Relaxed structures: amorphous Zn50Mg22W20Ge8 oxide

A learned potential made each cell by melting and quenching, and DFT then relaxed it at 0 K.

A cell of the glass, with its volume free (Ge3Mg9O59W8Zn20), relaxed in r2SCAN+rVV10:
99
Lattice="10.9349 0 0 0 10.9349 0 0 0 10.9349" pbc="T T T"
Mg 2.114 4.421 0.123
Zn 1.508 1.497 0.226
W 4.944 3.419 0.228
Zn 0.847 7.245 0.528
O 5.122 7.691 0.493
O 10.751 8.844 0.529
O 2.425 10.508 0.81
O 3.731 2.192 0.865
O 8.981 2.534 0.995
O 3.831 5.056 1.141
Mg 8.862 8.76 1.13
O 10.529 5.644 1.287
O 7.857 5.708 1.614
Mg 5.845 5.659 1.702
Mg 0.612 10.193 1.703
O 6.862 9.232 1.804
O 8.931 10.661 1.932
Mg 3.737 0.48 2.048
O 5.808 3.65 2.045
O 0.868 1.251 2.138
O 2.146 7.268 2.087
Ge 5.313 8.401 2.083
O 1.582 4.006 2.24
O 5.676 0.57 2.297
Zn 7.718 3.38 2.281
Zn 9.783 1.531 2.498
Zn 2.83 5.574 2.72
W 9.452 5.964 2.697
O 9.187 7.707 2.819
O 3.996 9.372 2.813
W 7.246 0.022 2.911
O 5.579 7.008 3.076
Ge 2.455 8.488 3.322
O 7.899 1.638 3.381
W 1.474 2.639 3.375
O 3.163 1.851 3.451
O 1.156 9.598 3.503
Zn 4.693 3.199 3.615
O 8.61 4.514 3.624
O 10.623 2.469 3.95
O 3.872 4.89 4.225
O 10.715 5.796 4.159
O 7.06 10.156 4.477
Zn 4.616 6.642 4.652
O 2.804 7.453 4.7
O 5.787 2.419 4.938
Mg 9.966 4.027 4.932
O 1.675 3.481 5.002
O 9.907 10.752 5.098
Zn 0.993 6.719 5.359
O 1.888 0.331 5.485
W 0.468 10.224 5.904
Zn 3.073 4.696 6.023
O 0.587 8.454 6.05
Mg 8.178 10.669 6.023
Zn 2.499 1.957 6.158
O 5.601 6.924 6.207
W 5.996 2.423 6.72
O 3.984 3.126 6.683
O 7.41 1.312 6.795
O 9.874 3.995 6.799
O 1.74 5.808 6.978
O 4.213 9.349 6.951
O 6.67 3.948 7.326
O 8.596 9.362 7.371
Zn 0.617 4.288 7.513
O 8.286 6.544 7.512
W 5.052 7.963 7.544
O 0.2 10.668 7.624
O 1.52 2.633 7.716
Zn 8.437 4.544 7.859
O 5.091 1.42 8.04
W 8.651 7.961 8.465
O 6.5 8.42 8.523
Zn 3.383 2.43 8.58
O 3.967 6.974 8.593
Zn 1.872 7.101 8.566
Zn 0.535 1.438 8.775
O 10.424 7.887 8.753
O 2.504 0.859 9.425
O 2.037 8.989 9.352
Zn 6.095 0.632 9.454
O 9.02 4.781 9.649
Mg 0.162 9.593 9.587
O 3.73 3.895 9.802
Ge 3.041 10.231 10.07
O 4.774 10.193 10.129
O 7.582 10.615 10.14
O 10.701 0.491 10.282
O 1.948 6.208 10.296
O 8.143 7.787 10.329
O 0.834 3.15 10.449
O 6.18 2.372 10.456
Mg 4.062 6.264 10.454
Zn 6.389 9.044 10.488
Zn 7.734 5.746 10.581
O 5.888 5.126 10.675
Zn 8.867 0.849 10.863
Zn 10.045 3.791 10.858

A cell of the glass, with its volume free (Ge3Mg9O59W8Zn20), relaxed in r2SCAN+rVV10:
99
Lattice="10.7482 0 0 0 10.7482 0 0 0 10.7482" pbc="T T T"
O 8.182 2.029 0.228
O 7.643 7.848 0.302
Mg 4.068 7.872 0.443
O 8.522 5.296 0.483
Ge 3.486 2.65 0.623
O 10.597 7.853 0.689
Mg 9.05 0.329 0.875
Zn 6.478 1.513 1.011
O 10.658 3.159 1.075
O 7.028 10.378 1.062
O 0.283 0.107 1.165
Mg 8.782 3.439 1.448
Mg 4.74 5.014 1.364
O 2.902 9.251 1.361
O 2.857 1.135 1.486
Zn 9.642 6.47 1.594
O 6.501 3.41 1.83
O 3.454 6.477 1.829
Zn 0.996 1.726 1.853
O 5.552 8.362 1.908
Zn 1.711 5.902 2.069
W 7.402 8.675 2.109
Zn 0.222 9.12 2.081
O 3.674 3.509 2.179
O 8.98 9.596 2.324
W 3.304 10.358 2.694
O 8.793 1.69 2.801
O 0.082 5.664 2.846
O 8.076 7.083 2.777
O 5.8 5.603 2.994
O 4.811 0.762 3.056
O 8.598 4.251 3.313
Zn 4.542 7.238 3.254
W 6.833 4.165 3.472
O 1.847 0.036 3.577
O 0.706 2.426 3.726
O 0.564 8.315 3.785
O 3.883 9.063 3.933
Mg 4.068 2.617 3.99
O 6.976 9.097 4.007
W 9.848 1.907 4.219
Zn 6.002 0.039 4.291
Zn 10.265 6.78 4.324
O 6.183 2.756 4.439
Mg 7.175 7.064 4.655
O 9.967 0.231 4.854
Zn 0.863 9.675 4.947
O 3.958 4.356 5.27
O 6.945 5.13 5.286
O 5.213 6.919 5.301
Mg 8.469 9.648 5.324
O 3.448 1.455 5.503
O 8.852 7.596 5.495
O 9.251 2.887 5.636
O 6.991 0.425 5.849
O 0.452 5.652 5.754
Zn 4.026 8.397 5.75
Mg 7.311 2.364 6.235
W 5.237 5.083 6.246
O 1.698 10.225 6.476
O 2.521 7.519 6.725
W 2.76 0.833 7.028
O 4.183 9.816 6.99
O 5.939 3.547 7.093
W 1.298 6.263 7.159
O 9.144 9.63 7.176
Zn 5.769 0.044 7.35
O 1.447 2.026 7.304
Zn 10.42 2.686 7.362
Zn 9.075 7.674 7.416
O 4.651 5.808 7.75
O 8.617 1.794 7.806
O 2.026 4.873 7.972
O 4.333 1.407 8.089
O 0.051 7.036 8.243
Ge 8.703 0.075 8.354
Mg 3.283 8.777 8.454
O 7.74 6.855 8.574
O 7.019 10.551 8.785
Zn 5.21 3.095 8.949
O 10.273 3.69 9.033
O 2.373 10.536 8.973
Zn 8.425 3.002 9.4
O 6.943 4.322 9.439
Zn 3.288 5.495 9.435
O 2.775 7.331 9.631
O 9.736 10.706 9.723
O 4.731 9.155 9.813
Zn 4.089 0.204 9.852
W 7.255 6.034 10.097
Zn 0.907 10.742 10.111
Zn 0.963 7.182 10.177
Zn 6.573 9.299 10.167
O 2.01 2.528 10.285
Ge 0.691 3.732 10.372
O 4.179 4.086 10.353
O 4.899 1.723 10.678
O 1.413 5.277 10.745
O 5.575 6.297 10.702

A cell of the glass, with its volume free (Ge3Mg9O59W8Zn20), relaxed in r2SCAN+rVV10:
99
Lattice="10.896 0 0 0 10.896 0 0 0 10.896" pbc="T T T"
Mg 5.005 4.057 0.189
O 9.601 0.326 0.349
Mg 6.51 6.684 0.291
W 3.523 6.682 0.396
O 1.645 9.766 0.394
O 4.166 8.463 0.49
Zn 3.402 10.339 0.642
Zn 0.654 0.511 0.843
O 7.996 7.961 0.782
O 6.633 4.749 1.08
O 3.416 4.96 1.189
O 6.99 1.475 1.4
O 10.586 8.293 1.402
Zn 10.549 4.271 1.503
Mg 2.676 3.074 1.553
O 2.329 7.152 1.847
Zn 8.959 1.222 1.958
O 5.317 6.846 1.981
Ge 9.184 7.407 1.966
O 1.674 1.479 2.064
O 4.641 2.626 2.144
O 4.318 10.852 2.248
O 9.413 5.708 2.277
Zn 1.343 8.718 2.27
Zn 5.212 8.725 2.325
W 5.603 1.181 2.561
O 1.247 4.084 2.638
O 6.636 10.064 2.559
O 9.734 2.783 2.716
Zn 6.127 5.317 2.81
Zn 2.184 5.653 3.042
Mg 0.626 2.373 3.398
O 8.59 8.069 3.529
O 9.139 0.073 3.604
O 1.737 9.917 3.624
Ge 7.928 9.694 3.709
Zn 8.954 4.199 3.753
O 4.118 8.568 4.069
O 7.087 4.522 4.197
O 6.138 1.455 4.266
O 3.75 5.606 4.252
O 1.038 6.953 4.272
W 4.351 7.099 5.037
O 0.816 1.239 5.099
W 2.076 10.781 5.112
O 3.759 0.446 5.205
O 9.576 5.602 5.231
O 7.096 9.827 5.232
Zn 9.639 0.96 5.291
Zn 7.057 2.882 5.385
O 6.121 7.012 5.371
O 9.069 2.767 5.486
W 10.831 6.838 5.643
Mg 5.634 0.167 5.83
Mg 7.528 5.694 5.765
O 10.126 8.439 5.905
O 1.784 9.612 6.394
Zn 7.115 8.486 6.543
O 3.569 7.297 6.595
O 7.12 4.2 6.91
O 6.596 1.453 7.02
O 9.163 10.865 6.961
O 0.971 6.566 7.116
Zn 9.026 3.625 7.24
O 8.064 7.014 7.183
O 5.709 9.705 7.358
Mg 2.197 8.103 7.728
Zn 10.145 9.391 7.676
Ge 7.967 0.823 7.939
O 4.033 3.306 7.974
O 9.77 5.234 7.989
O 2.776 0.927 8.054
Zn 5.951 3.354 8.072
O 1.373 3.714 8.539
O 8.859 2.19 8.577
O 0.753 9.014 8.757
O 3.552 9.008 8.821
W 2.693 2.552 8.89
Mg 0.74 5.494 8.876
W 8.903 6.639 8.859
O 8.937 8.531 9.016
W 5.219 9.52 9.104
Zn 1.66 10.612 9.129
O 7.32 10.783 9.335
O 6.196 8.204 9.689
O 7.652 5.806 9.769
O 1.088 1.412 9.904
O 6.312 3.072 9.923
Zn 10.181 2.03 9.976
O 10.409 6.629 9.955
O 2.188 6.738 9.997
O 4.827 5.956 10.243
O 4.859 0.047 10.274
Zn 6.405 1.276 10.398
Mg 0.681 8.122 10.537
O 3.395 2.751 10.562
Zn 8.602 9.598 10.681
O 9.779 3.706 10.775
Zn 7.919 3.967 10.844

A cell of the glass, with its volume free (Ge4Mg8O60W8Zn20), relaxed in r2SCAN+rVV10:
100
Lattice="10.8903 0 0 0 10.8903 0 0 0 10.8903" pbc="T T T"
O 2.467 0.778 0.057
O 0.457 2.699 0.073
O 9.336 9.084 0.084
Mg 9.614 1.389 0.154
O 5.237 7.201 0.188
Zn 8.441 3.939 0.348
O 9.728 5.394 0.256
W 5.315 9.067 0.291
Mg 1.968 4.316 0.408
O 6.567 4.536 0.395
O 5.156 0.011 0.929
Zn 3.378 6.778 0.911
O 1.052 8.842 0.871
Zn 2.608 9.969 1.017
O 3.73 4.84 1.209
Zn 6.938 1.197 1.35
O 10.63 0.177 1.54
O 8.515 2.399 1.535
Ge 5.286 4.174 1.5
W 10.325 9.239 1.532
O 5.154 2.437 1.72
O 3.751 8.456 1.741
Ge 10.374 5.758 1.859
O 6.479 8.952 1.899
O 1.074 5.038 2.093
O 10.174 7.457 2.297
O 8.837 9.73 2.84
Zn 4.597 0.804 2.893
O 2.883 10.815 2.863
Zn 1.107 0.662 3.036
Zn 9.266 3.002 3.148
O 5.749 4.972 3.072
O 9.391 4.999 3.126
O 6.61 0.483 3.155
O 0.314 2.334 3.431
W 7.178 9.485 3.501
Zn 3.685 9.016 3.554
O 0.408 9.611 3.75
Mg 1.337 3.986 3.778
O 3.323 3.835 4.114
O 7.733 7.838 4.227
O 5.411 9.007 4.375
Zn 8.952 6.289 4.528
W 4.895 4.474 4.607
O 2.516 7.913 4.69
Mg 6.933 1.48 4.93
O 8.588 2.592 4.926
O 4.675 1.067 4.959
W 0.851 8.453 5.053
O 10.661 7.047 5.151
Zn 10.582 2.084 5.259
O 5.915 3.222 5.257
O 7.402 10.412 5.299
O 1.961 0.963 5.52
Zn 6.426 7.14 5.457
O 0.651 3.864 5.615
O 4.682 5.933 5.647
O 7.601 5.554 5.787
Zn 5.817 9.697 6.246
W 3.522 1.14 6.346
Zn 8.587 3.86 6.369
O 10.072 0.981 6.649
O 0.898 9.286 6.626
Zn 8.718 10.588 6.732
O 3.762 2.786 6.987
O 5.915 7.971 7.141
O 4.344 10.518 7.104
Zn 0.742 0.254 7.236
Ge 0.609 4.268 7.294
Mg 4.324 6.803 7.432
Zn 6.88 5.344 7.609
O 7.26 0.753 7.671
O 9.881 4.806 7.657
O 7.207 3.418 7.777
O 1.848 5.43 7.783
O 8.978 9.105 7.826
O 2.386 0.624 8.193
O 0.92 2.792 8.235
O 2.868 7.842 8.162
Zn 7.418 8.268 8.436
O 5.083 5.376 8.505
Zn 3.174 9.72 8.473
Mg 4.25 3.643 8.675
Ge 1.681 6.813 8.935
W 7.269 1.957 8.991
O 7.716 6.423 9.029
O 0.07 7.449 9.057
Mg 9.579 6.03 9.232
Zn 10.248 9.32 9.193
O 5.516 2.295 9.52
O 0.091 0.373 9.579
O 8.823 2.8 9.649
W 1.393 1.749 9.749
O 6.488 9.219 9.884
O 2.911 3.024 9.975
Mg 6.161 5.949 10.046
O 3.767 9.399 10.236
O 7.621 0.802 10.443
O 2.121 6.119 10.467
Zn 4.288 1.561 10.887

A cell of the glass, with its volume free (Ge3Mg9O59W8Zn20), relaxed in r2SCAN+rVV10:
99
Lattice="10.9196 0 0 0 10.9196 0 0 0 10.9196" pbc="T T T"
O 0.131 4.007 0.331
O 9.975 0.081 0.575
O 5.537 7.813 0.583
Zn 0.196 9.479 0.577
O 6.889 0.042 0.702
Ge 6.792 1.811 0.714
O 2.626 6.432 0.825
Zn 5.403 9.748 0.815
O 2.63 1.578 0.917
W 4.462 6.342 0.986
O 2.026 9.414 1.232
O 7.686 6.359 1.359
Mg 8.463 10.041 1.448
O 9.974 8.264 1.82
W 10.873 4.113 2.092
O 6.928 2.603 2.244
O 4.926 5.174 2.23
Mg 2.082 7.786 2.212
Zn 2.607 0.023 2.311
Zn 10.495 0.734 2.3
W 8.606 7.329 2.5
O 4.458 10.182 2.456
O 9.965 5.57 2.649
O 7.44 8.726 2.649
O 9.995 2.696 2.73
O 4.018 7.604 2.667
O 1.542 4.169 2.87
O 8.717 0.256 3.11
Zn 5.547 3.581 3.1
O 1.115 0.456 3.352
O 1.043 7.67 3.839
W 4.665 8.943 3.889
O 4.096 2.486 4.048
Mg 8.461 1.983 4.118
O 8.575 6.978 4.3
Zn 7.774 10.142 4.316
Zn 2.421 3.53 4.518
O 5.819 10.1 4.665
O 5.592 7.522 4.819
O 3.175 9.241 4.773
Zn 9.338 5.343 4.886
O 5.79 4.251 4.958
O 2.873 5.756 4.973
Zn 0.552 0.766 5.096
O 6.639 1.691 5.08
O 8.804 3.606 5.294
Zn 4.816 5.83 5.338
W 1.472 6.832 5.342
O 1.074 2.641 5.584
O 9.656 1.082 5.716
W 5.042 2.269 5.697
O 0.135 5.721 5.687
Zn 7.35 7.653 5.796
O 7.795 9.448 6.122
O 3.477 3.458 6.325
Zn 7.2 4.104 6.303
O 4.366 0.742 6.403
Zn 10.264 2.891 6.476
O 7.868 6.006 6.616
O 1.829 7.913 6.713
Zn 2.933 9.689 6.696
Mg 6.073 10.416 6.797
O 1.528 0.081 6.903
Zn 8.849 10.851 6.978
Zn 2.258 2.085 7.077
O 5.729 2.951 7.314
O 4.674 9.091 7.322
O 4.558 6.032 7.394
Zn 3.159 4.671 7.741
O 9.797 7.296 7.801
O 10.15 4.424 7.976
O 7.315 0.438 8.128
W 8.95 5.748 8.186
O 0.339 2.092 8.286
Ge 4.73 7.631 8.275
O 7.514 4.295 8.392
Ge 0.639 0.378 8.456
Zn 7.098 2.316 8.593
O 10.034 10.452 8.557
Zn 5.915 5.213 8.797
O 6.349 7.251 8.826
O 3.101 2.287 8.933
O 1.844 5.005 8.94
Mg 0.509 3.718 9.342
Zn 9.9 8.514 9.315
O 3.442 7.743 9.432
O 1.854 0.087 9.67
Mg 1.846 6.651 9.839
Mg 8.425 0.072 9.882
O 8.709 6.119 9.898
O 0.752 8.249 10.049
Mg 2.545 9.274 10.245
O 7.937 2.088 10.349
O 4.214 10.5 10.32
W 3.552 1.294 10.36
O 8.393 9.042 10.447
O 4.902 5.375 10.453
Mg 7.314 7.44 10.524
O 5.16 2.101 10.832

A cell of the glass, with its volume free (Ge3Mg9O59W8Zn20), relaxed in r2SCAN+rVV10:
99
Lattice="10.8211 0 0 0 10.8211 0 0 0 10.8211" pbc="T T T"
Zn 1.599 1.449 0.169
W 9.84 3.523 0.171
O 10.171 5.28 0.345
O 9.417 1.488 0.536
O 5.955 1.382 0.611
O 3.419 2.007 0.602
O 8.235 7.195 0.621
O 0.618 3.042 0.947
O 5.546 6.977 0.865
W 9.932 10.432 0.923
O 8.14 3.669 0.983
O 2.739 7.18 1.096
O 3.342 10.132 1.121
O 0.812 0.228 1.338
W 4.478 0.744 1.434
Zn 7.646 1.703 1.443
Mg 4.428 8.498 1.435
Zn 5.472 4.19 1.479
O 8.266 10.303 1.676
O 10.527 8.912 1.826
O 5.676 9.955 1.974
Zn 9.121 7.695 2.247
Mg 1.626 9.451 2.349
O 3.94 5.124 2.369
Zn 0.549 3.445 2.848
W 2.691 6.463 2.847
O 1.211 5.29 2.869
Zn 8.274 4.433 2.951
O 4.455 1.294 3.137
O 6.365 3.949 3.151
O 3.958 7.899 3.185
Ge 6.987 10.102 3.178
O 7.291 1.112 3.349
O 9.145 6.137 3.413
O 1.402 7.763 3.581
O 7.951 8.672 3.606
O 9.642 3.275 3.72
O 1.797 2.526 4.015
O 2.216 10.38 4.008
O 10.629 0.642 4.055
Mg 4.995 5.123 4.135
Mg 5.823 2.296 4.172
Zn 0.083 6.331 4.292
Mg 8.915 1.517 4.447
Zn 7.852 6.985 4.601
O 5.83 9.89 4.647
O 3.196 5.959 4.667
Zn 4.906 7.96 4.836
Zn 4.032 10.591 4.849
W 1.307 0.986 5.02
Zn 2.449 4.126 4.966
O 6.074 6.458 4.983
O 4.341 3.532 5.173
Mg 1.663 8.777 5.332
Zn 10.203 3.699 5.664
O 0.814 4.921 5.726
O 8.276 0.166 5.764
O 0.104 7.581 5.939
O 3.064 1.022 5.966
O 3.584 8.839 6.01
O 6.169 2.036 6.156
O 8.666 2.708 6.171
O 0.538 2.13 6.33
Zn 6.86 9.703 6.336
O 0.873 10.341 6.301
O 8.462 6.28 6.381
Zn 9.863 10.226 6.522
Ge 4.96 3.203 6.794
Zn 6.557 6.294 6.979
Zn 1.368 6.135 7.078
O 5.809 8.188 7.137
Ge 9.667 7.27 7.178
W 7.751 1.614 7.372
O 5.607 4.681 7.45
O 8.872 8.803 7.507
O 2.583 7.344 7.832
O 6.803 0.104 7.907
Zn 3.037 0.876 7.897
W 4.06 8.375 7.891
O 9.299 0.825 8.15
Zn 0.137 1.863 8.214
O 4.13 2.52 8.154
O 10.643 6.436 8.367
O 3.708 9.976 8.556
O 7.31 2.738 8.668
Mg 8.271 10.001 8.96
O 1.757 1.649 9.138
O 7.166 6.14 9.112
O 10.023 3.337 9.245
Mg 6.364 4.323 9.22
O 4.719 7.431 9.366
O 2.401 5.043 9.668
Zn 3.335 3.358 9.754
Zn 0.719 5.731 9.906
O 6.897 9.053 9.955
O 9.853 9.808 10.106
W 6.801 7.355 10.422
O 4.982 4.392 10.534
Mg 3.816 6.061 10.584
